Relaxed structures from a DFT study of Al(C2H5)3 adsorbed on Al-terminated RuAl(100) precovered with 15.8 O per nm²

They can include metastable forms and reference structures, such as a clean host or a free molecule. Learned potentials proposed many of the starting structures, and made any amorphous part.

A slab (Al48O17Ru36), relaxed in rev-vdW-DF2 with the first 48 atoms held:
101
Lattice="10.7907 0 0 -4.1503 9.9606 0 0 0 32.5" pbc="T T F"
Al 0 0 6
Al 4.15 0.83 6
Al 8.3 1.66 6
Al 1.66 2.49 6
Al 5.81 3.32 6
Al -0.83 4.15 6
Al 3.32 4.98 6
Al 7.471 5.81 6
Al 0.83 6.64 6
Al 4.98 7.471 6
Al -1.66 8.3 6
Al 2.49 9.131 6
Ru 2.075 0.415 7.496
Ru 6.225 1.245 7.496
Ru -0.415 2.075 7.496
Ru 3.735 2.905 7.496
Ru 7.886 3.735 7.496
Ru 1.245 4.565 7.496
Ru 5.395 5.395 7.496
Ru -1.245 6.225 7.496
Ru 2.905 7.056 7.496
Ru 7.055 7.886 7.496
Ru 0.415 8.716 7.496
Ru 4.565 9.546 7.496
Al 0 0 8.993
Al 4.15 0.83 8.993
Al 8.3 1.66 8.993
Al 1.66 2.49 8.993
Al 5.81 3.32 8.993
Al -0.83 4.15 8.993
Al 3.32 4.98 8.993
Al 7.471 5.81 8.993
Al 0.83 6.64 8.993
Al 4.98 7.471 8.993
Al -1.66 8.3 8.993
Al 2.49 9.131 8.993
Ru 2.075 0.415 10.489
Ru 6.225 1.245 10.489
Ru -0.415 2.075 10.489
Ru 3.735 2.905 10.489
Ru 7.886 3.735 10.489
Ru 1.245 4.565 10.489
Ru 5.395 5.395 10.489
Ru -1.245 6.225 10.489
Ru 2.905 7.056 10.489
Ru 7.055 7.886 10.489
Ru 0.415 8.716 10.489
Ru 4.565 9.546 10.489
Al 7.452 5.78 11.909
Al 4.967 7.516 11.852
Al -1.708 8.329 11.922
Al 2.47 9.15 11.945
Al 0.045 0.029 11.957
Al 4.141 0.823 11.965
Al 8.256 1.718 12.024
Al 5.878 3.338 11.96
Al -0.821 4.046 12.029
Al 3.248 4.974 11.961
Al 0.894 6.59 11.969
Al 1.677 2.468 12.102
Ru 5.3 5.555 13.343
Ru -1.298 6.271 13.285
Ru 0.405 8.61 13.34
Ru 2.14 0.327 13.45
Ru 3.921 2.989 13.394
Ru 3 7.125 13.395
Ru 6.951 7.82 13.361
Ru 4.598 9.519 13.36
Ru 6.118 1.256 13.526
Ru -0.468 1.945 13.504
Ru 7.831 3.852 13.477
Ru 1.268 4.531 13.588
O 7.549 0.221 14.928
O -0.199 5.584 14.889
Al -3.787 9.784 15.172
Al 1.329 6.546 15.305
Al -1.425 7.948 15.286
Al 3.886 4.862 15.386
Al 1.831 9.259 15.353
Al 6.84 6.266 15.515
Al 3.474 1.618 15.599
O 7.366 4.449 15.582
O 2.809 7.681 15.646
O 6.349 8.133 15.564
O -2.025 9.607 15.6
O 5.114 0.83 15.708
Al 6.369 2.796 15.714
O 2.163 5.014 15.689
O 0.36 8.07 15.681
O 4.579 3.259 15.755
O 10.222 1.214 15.852
Al -1.6 4.881 15.895
Al 0.512 2.744 16.078
O 5.054 6.082 16.126
Al 4.572 7.869 16.12
O -2.26 6.591 16.214
Al 8.485 0.832 16.439
O 2.084 2.189 16.463
O -0.63 3.805 16.803
O 7.43 2.101 16.88
O 4.473 9.226 17.18
